Relaxed structures from a DFT study of Rh(PF3) adsorbed on Rh(211)

They can include metastable forms and reference structures, such as a clean host or a free molecule. Learned potentials proposed many of the starting structures, and made any amorphous part.

A slab (F3PRh73), relaxed in rev-vdW-DF2 with the first 36 atoms held:
77
Lattice="10.4379 0 0 -2.0876 10.227 0 0 0 25" pbc="T T F"
Rh 9.394 0.852 6
Rh 7.307 2.557 6
Rh 5.219 4.261 6
Rh 3.131 5.966 6
Rh 1.044 7.67 6
Rh -1.044 9.375 6
Rh 3.479 0 6.778
Rh 1.392 1.704 6.778
Rh -0.696 3.409 6.778
Rh 7.654 5.114 6.778
Rh 5.567 6.818 6.778
Rh 3.479 8.523 6.778
Rh 5.915 0.852 7.556
Rh 3.827 2.557 7.556
Rh 1.74 4.261 7.556
Rh -0.348 5.966 7.556
Rh 8.002 7.67 7.556
Rh 5.915 9.375 7.556
Rh 0 0 8.334
Rh 8.35 1.704 8.334
Rh 6.263 3.409 8.334
Rh 4.175 5.114 8.334
Rh 2.088 6.818 8.334
Rh 0 8.523 8.334
Rh 2.436 0.852 9.112
Rh 0.348 2.557 9.112
Rh 8.698 4.261 9.112
Rh 6.611 5.966 9.112
Rh 4.523 7.67 9.112
Rh 2.436 9.375 9.112
Rh 6.959 0 9.89
Rh 4.871 1.704 9.89
Rh 2.783 3.409 9.89
Rh 0.696 5.114 9.89
Rh -1.392 6.818 9.89
Rh 6.959 8.523 9.89
Rh 7.305 2.535 10.631
Rh 9.385 0.836 10.658
Rh 5.21 4.246 10.65
Rh 3.119 5.949 10.661
Rh 1.03 7.659 10.655
Rh -1.052 9.367 10.654
Rh 1.374 1.681 11.398
Rh 9.723 3.384 11.404
Rh 7.63 5.088 11.407
Rh 5.549 6.795 11.4
Rh 3.459 8.5 11.401
Rh 1.373 10.206 11.4
Rh 5.908 0.855 12.182
Rh 3.826 2.551 12.175
Rh 1.736 4.256 12.183
Rh -0.356 5.964 12.18
Rh 7.996 7.665 12.178
Rh 5.914 9.373 12.18
Rh -0.001 0.003 13.044
Rh 8.338 1.703 13.024
Rh 6.281 3.401 13.022
Rh 4.155 5.146 13.009
Rh 2.075 6.819 13.028
Rh -0.006 8.526 13.044
Rh 2.426 0.848 13.699
Rh 0.346 2.552 13.698
Rh 8.697 4.245 13.712
Rh 6.599 5.958 13.749
Rh 4.509 7.68 13.704
Rh 2.423 9.364 13.7
Rh 4.846 1.668 14.44
Rh 2.756 3.382 14.444
Rh 0.659 5.076 14.419
Rh 9.01 6.771 14.415
Rh 6.921 8.486 14.415
Rh 4.833 10.191 14.417
Rh 5.155 4.207 15.197
F 3.402 6.466 16.729
P 4.218 5.121 16.909
F 3.141 4.343 17.771
F 5.137 5.594 18.108

A slab (F3PRh73), relaxed in rev-vdW-DF2 with the first 36 atoms held:
77
Lattice="10.4379 0 0 -2.0876 10.227 0 0 0 25" pbc="T T F"
Rh 9.394 0.852 6
Rh 7.307 2.557 6
Rh 5.219 4.261 6
Rh 3.131 5.966 6
Rh 1.044 7.67 6
Rh -1.044 9.375 6
Rh 3.479 0 6.778
Rh 1.392 1.704 6.778
Rh -0.696 3.409 6.778
Rh 7.654 5.114 6.778
Rh 5.567 6.818 6.778
Rh 3.479 8.523 6.778
Rh 5.915 0.852 7.556
Rh 3.827 2.557 7.556
Rh 1.74 4.261 7.556
Rh -0.348 5.966 7.556
Rh 8.002 7.67 7.556
Rh 5.915 9.375 7.556
Rh 0 0 8.334
Rh 8.35 1.704 8.334
Rh 6.263 3.409 8.334
Rh 4.175 5.114 8.334
Rh 2.088 6.818 8.334
Rh 0 8.523 8.334
Rh 2.436 0.852 9.112
Rh 0.348 2.557 9.112
Rh 8.698 4.261 9.112
Rh 6.611 5.966 9.112
Rh 4.523 7.67 9.112
Rh 2.436 9.375 9.112
Rh 6.959 0 9.89
Rh 4.871 1.704 9.89
Rh 2.783 3.409 9.89
Rh 0.696 5.114 9.89
Rh -1.392 6.818 9.89
Rh 6.959 8.523 9.89
Rh 9.373 0.846 10.631
Rh 7.292 2.544 10.658
Rh 5.213 4.251 10.654
Rh 3.124 5.95 10.655
Rh 1.03 7.655 10.661
Rh -1.057 9.362 10.65
Rh 1.371 1.676 11.407
Rh 9.722 3.385 11.404
Rh 7.635 5.092 11.398
Rh 5.55 6.795 11.4
Rh 3.462 8.498 11.401
Rh 1.373 10.205 11.4
Rh 5.913 0.851 12.18
Rh 3.824 2.55 12.178
Rh 1.74 4.253 12.18
Rh -0.353 5.961 12.183
Rh 7.997 7.668 12.175
Rh 5.919 9.369 12.182
Rh 10.427 0.016 13.021
Rh 8.351 1.692 13.024
Rh 6.266 3.409 13.044
Rh 4.179 5.108 13.043
Rh 2.091 6.806 13.028
Rh 0.035 8.509 13.01
Rh 2.43 0.839 13.749
Rh 0.332 2.552 13.712
Rh 8.694 4.258 13.698
Rh 6.609 5.956 13.699
Rh 4.515 7.655 13.7
Rh 2.448 9.363 13.704
Rh 4.843 1.66 14.415
Rh 2.745 3.364 14.415
Rh 0.666 5.07 14.419
Rh 9.025 6.785 14.444
Rh 6.928 8.491 14.44
Rh 4.843 10.183 14.417
Rh -1.085 9.301 15.197
F 1.471 8.027 16.734
P -0.008 8.563 16.911
F -0.561 7.356 17.774
F 0.274 9.558 18.11

A slab (F3PRh73), relaxed in rev-vdW-DF2 with the first 36 atoms held:
77
Lattice="10.4379 0 0 -2.0876 10.227 0 0 0 25" pbc="T T F"
Rh 9.394 0.852 6
Rh 7.307 2.557 6
Rh 5.219 4.261 6
Rh 3.131 5.966 6
Rh 1.044 7.67 6
Rh -1.044 9.375 6
Rh 3.479 0 6.778
Rh 1.392 1.704 6.778
Rh -0.696 3.409 6.778
Rh 7.654 5.114 6.778
Rh 5.567 6.818 6.778
Rh 3.479 8.523 6.778
Rh 5.915 0.852 7.556
Rh 3.827 2.557 7.556
Rh 1.74 4.261 7.556
Rh -0.348 5.966 7.556
Rh 8.002 7.67 7.556
Rh 5.915 9.375 7.556
Rh 0 0 8.334
Rh 8.35 1.704 8.334
Rh 6.263 3.409 8.334
Rh 4.175 5.114 8.334
Rh 2.088 6.818 8.334
Rh 0 8.523 8.334
Rh 2.436 0.852 9.112
Rh 0.348 2.557 9.112
Rh 8.698 4.261 9.112
Rh 6.611 5.966 9.112
Rh 4.523 7.67 9.112
Rh 2.436 9.375 9.112
Rh 6.959 0 9.89
Rh 4.871 1.704 9.89
Rh 2.783 3.409 9.89
Rh 0.696 5.114 9.89
Rh -1.392 6.818 9.89
Rh 6.959 8.523 9.89
Rh 7.305 2.535 10.631
Rh 9.385 0.836 10.658
Rh 5.21 4.246 10.65
Rh 3.119 5.949 10.661
Rh 1.03 7.659 10.655
Rh -1.052 9.367 10.654
Rh 1.374 1.681 11.398
Rh 9.723 3.384 11.404
Rh 7.63 5.088 11.407
Rh 5.549 6.795 11.4
Rh 3.459 8.5 11.401
Rh 1.373 10.206 11.4
Rh 5.908 0.855 12.182
Rh 3.826 2.551 12.175
Rh 1.736 4.256 12.183
Rh -0.356 5.964 12.18
Rh 7.996 7.665 12.178
Rh 5.914 9.373 12.18
Rh -0.001 0.003 13.044
Rh 8.338 1.703 13.024
Rh 6.281 3.401 13.022
Rh 4.155 5.146 13.009
Rh 2.075 6.819 13.028
Rh -0.006 8.526 13.044
Rh 2.426 0.848 13.699
Rh 0.346 2.552 13.698
Rh 8.697 4.245 13.712
Rh 6.599 5.958 13.749
Rh 4.509 7.68 13.704
Rh 2.423 9.364 13.7
Rh 4.846 1.668 14.44
Rh 2.756 3.382 14.444
Rh 0.659 5.076 14.419
Rh 9.01 6.771 14.415
Rh 6.921 8.486 14.415
Rh 4.833 10.191 14.417
Rh 5.155 4.207 15.197
F 3.406 6.47 16.726
P 4.218 5.123 16.907
F 3.137 4.348 17.767
F 5.136 5.593 18.108

A slab (F3PRh73), relaxed in rev-vdW-DF2 with the first 36 atoms held:
77
Lattice="10.4379 0 0 -2.0876 10.227 0 0 0 25" pbc="T T F"
Rh 9.394 0.852 6
Rh 7.307 2.557 6
Rh 5.219 4.261 6
Rh 3.131 5.966 6
Rh 1.044 7.67 6
Rh -1.044 9.375 6
Rh 3.479 0 6.778
Rh 1.392 1.704 6.778
Rh -0.696 3.409 6.778
Rh 7.654 5.114 6.778
Rh 5.567 6.818 6.778
Rh 3.479 8.523 6.778
Rh 5.915 0.852 7.556
Rh 3.827 2.557 7.556
Rh 1.74 4.261 7.556
Rh -0.348 5.966 7.556
Rh 8.002 7.67 7.556
Rh 5.915 9.375 7.556
Rh 0 0 8.334
Rh 8.35 1.704 8.334
Rh 6.263 3.409 8.334
Rh 4.175 5.114 8.334
Rh 2.088 6.818 8.334
Rh 0 8.523 8.334
Rh 2.436 0.852 9.112
Rh 0.348 2.557 9.112
Rh 8.698 4.261 9.112
Rh 6.611 5.966 9.112
Rh 4.523 7.67 9.112
Rh 2.436 9.375 9.112
Rh 6.959 0 9.89
Rh 4.871 1.704 9.89
Rh 2.783 3.409 9.89
Rh 0.696 5.114 9.89
Rh -1.392 6.818 9.89
Rh 6.959 8.523 9.89
Rh 3.13 5.944 10.631
Rh 9.38 0.841 10.655
Rh 7.298 2.549 10.654
Rh 5.21 4.245 10.658
Rh 1.034 7.655 10.65
Rh -1.056 9.358 10.661
Rh 1.371 1.682 11.401
Rh 9.724 3.388 11.4
Rh 7.637 5.09 11.398
Rh 5.547 6.793 11.404
Rh 3.455 8.497 11.407
Rh 1.374 10.204 11.4
Rh 5.909 0.847 12.178
Rh 3.826 2.555 12.18
Rh 1.733 4.264 12.182
Rh -0.349 5.96 12.175
Rh 7.999 7.665 12.183
Rh 5.906 9.373 12.18
Rh 10.426 0.001 13.028
Rh 8.344 1.708 13.044
Rh 6.262 3.412 13.044
Rh 4.163 5.112 13.024
Rh 2.106 6.811 13.022
Rh -0.02 8.555 13.009
Rh 2.421 0.862 13.704
Rh 0.335 2.546 13.7
Rh 8.689 4.257 13.699
Rh 6.609 5.961 13.698
Rh 4.522 7.654 13.712
Rh 2.423 9.367 13.749
Rh 4.834 1.668 14.415
Rh 2.745 3.373 14.417
Rh 0.671 5.077 14.44
Rh 9.018 6.791 14.444
Rh 6.922 8.485 14.419
Rh 4.834 10.18 14.415
Rh 0.98 7.615 15.197
F -0.772 9.873 16.731
P 0.039 8.525 16.909
F -1.043 7.747 17.765
F 0.955 8.991 18.114

A slab (F3PRh73), relaxed in rev-vdW-DF2 with the first 36 atoms held:
77
Lattice="10.4379 0 0 -2.0876 10.227 0 0 0 25" pbc="T T F"
Rh 9.394 0.852 6
Rh 7.307 2.557 6
Rh 5.219 4.261 6
Rh 3.131 5.966 6
Rh 1.044 7.67 6
Rh -1.044 9.375 6
Rh 3.479 0 6.778
Rh 1.392 1.704 6.778
Rh -0.696 3.409 6.778
Rh 7.654 5.114 6.778
Rh 5.567 6.818 6.778
Rh 3.479 8.523 6.778
Rh 5.915 0.852 7.556
Rh 3.827 2.557 7.556
Rh 1.74 4.261 7.556
Rh -0.348 5.966 7.556
Rh 8.002 7.67 7.556
Rh 5.915 9.375 7.556
Rh 0 0 8.334
Rh 8.35 1.704 8.334
Rh 6.263 3.409 8.334
Rh 4.175 5.114 8.334
Rh 2.088 6.818 8.334
Rh 0 8.523 8.334
Rh 2.436 0.852 9.112
Rh 0.348 2.557 9.112
Rh 8.698 4.261 9.112
Rh 6.611 5.966 9.112
Rh 4.523 7.67 9.112
Rh 2.436 9.375 9.112
Rh 6.959 0 9.89
Rh 4.871 1.704 9.89
Rh 2.783 3.409 9.89
Rh 0.696 5.114 9.89
Rh -1.392 6.818 9.89
Rh 6.959 8.523 9.89
Rh 5.217 4.239 10.631
Rh 9.386 0.844 10.654
Rh 7.297 2.54 10.658
Rh 3.122 5.95 10.65
Rh 1.031 7.653 10.661
Rh -1.058 9.364 10.655
Rh 1.373 1.683 11.4
Rh 9.725 3.386 11.398
Rh 7.635 5.089 11.404
Rh 5.543 6.792 11.407
Rh 3.461 8.499 11.4
Rh 1.371 10.205 11.401
Rh 5.914 0.851 12.18
Rh 3.82 2.56 12.182
Rh 1.738 4.256 12.175
Rh -0.351 5.96 12.183
Rh 7.994 7.669 12.18
Rh 5.909 9.37 12.178
Rh 10.432 0.003 13.044
Rh 8.349 1.707 13.044
Rh 6.25 3.407 13.024
Rh 4.194 5.106 13.022
Rh 2.067 6.85 13.009
Rh -0.012 8.524 13.028
Rh 2.423 0.841 13.7
Rh 0.339 2.553 13.699
Rh 8.696 4.256 13.698
Rh 6.609 5.949 13.712
Rh 4.511 7.663 13.749
Rh 2.421 9.385 13.704
Rh 4.833 1.669 14.417
Rh 2.759 3.373 14.44
Rh 0.668 5.086 14.444
Rh 9.01 6.78 14.419
Rh 6.922 8.476 14.415
Rh 4.833 10.191 14.415
Rh 3.066 5.911 15.197
F 1.287 8.15 16.729
P 2.123 6.819 16.909
F 1.062 6.027 17.778
F 3.04 7.309 18.103

A slab (F3PRh73), relaxed in rev-vdW-DF2 with the first 36 atoms held:
77
Lattice="10.4379 0 0 -2.0876 10.227 0 0 0 25" pbc="T T F"
Rh 9.394 0.852 6
Rh 7.307 2.557 6
Rh 5.219 4.261 6
Rh 3.131 5.966 6
Rh 1.044 7.67 6
Rh -1.044 9.375 6
Rh 3.479 0 6.778
Rh 1.392 1.704 6.778
Rh -0.696 3.409 6.778
Rh 7.654 5.114 6.778
Rh 5.567 6.818 6.778
Rh 3.479 8.523 6.778
Rh 5.915 0.852 7.556
Rh 3.827 2.557 7.556
Rh 1.74 4.261 7.556
Rh -0.348 5.966 7.556
Rh 8.002 7.67 7.556
Rh 5.915 9.375 7.556
Rh 0 0 8.334
Rh 8.35 1.704 8.334
Rh 6.263 3.409 8.334
Rh 4.175 5.114 8.334
Rh 2.088 6.818 8.334
Rh 0 8.523 8.334
Rh 2.436 0.852 9.112
Rh 0.348 2.557 9.112
Rh 8.698 4.261 9.112
Rh 6.611 5.966 9.112
Rh 4.523 7.67 9.112
Rh 2.436 9.375 9.112
Rh 6.959 0 9.89
Rh 4.871 1.704 9.89
Rh 2.783 3.409 9.89
Rh 0.696 5.114 9.89
Rh -1.392 6.818 9.89
Rh 6.959 8.523 9.89
Rh 5.212 4.248 10.649
Rh 1.039 7.669 10.646
Rh 9.383 0.841 10.657
Rh 7.294 2.549 10.662
Rh 3.119 5.952 10.653
Rh -1.05 9.365 10.654
Rh 1.37 1.685 11.4
Rh 9.717 3.391 11.426
Rh 7.65 5.079 11.427
Rh 5.549 6.79 11.401
Rh 3.46 8.501 11.404
Rh 1.374 10.205 11.398
Rh 5.91 0.845 12.178
Rh 3.824 2.548 12.167
Rh 1.729 4.259 12.172
Rh -0.361 5.959 12.182
Rh 7.996 7.653 12.175
Rh 5.915 9.368 12.179
Rh 0.003 0 13.04
Rh 8.341 1.678 13.006
Rh 6.278 3.393 13.02
Rh 4.154 5.144 13.015
Rh 2.079 6.811 13.023
Rh 0.001 8.518 13.043
Rh 2.431 0.842 13.696
Rh 0.372 2.54 13.701
Rh 6.592 5.961 13.746
Rh 4.509 7.677 13.712
Rh 2.421 9.369 13.701
Rh 8.689 4.215 13.918
Rh 4.851 1.674 14.44
Rh 2.779 3.387 14.43
Rh 0.714 5.092 14.413
Rh 9.017 6.814 14.414
Rh 6.921 8.49 14.413
Rh 4.828 10.184 14.42
Rh 5.123 4.193 15.144
P 8.534 3.678 15.978
F 8.803 2.204 16.479
F 7.133 3.861 16.755
F 9.412 4.417 17.071
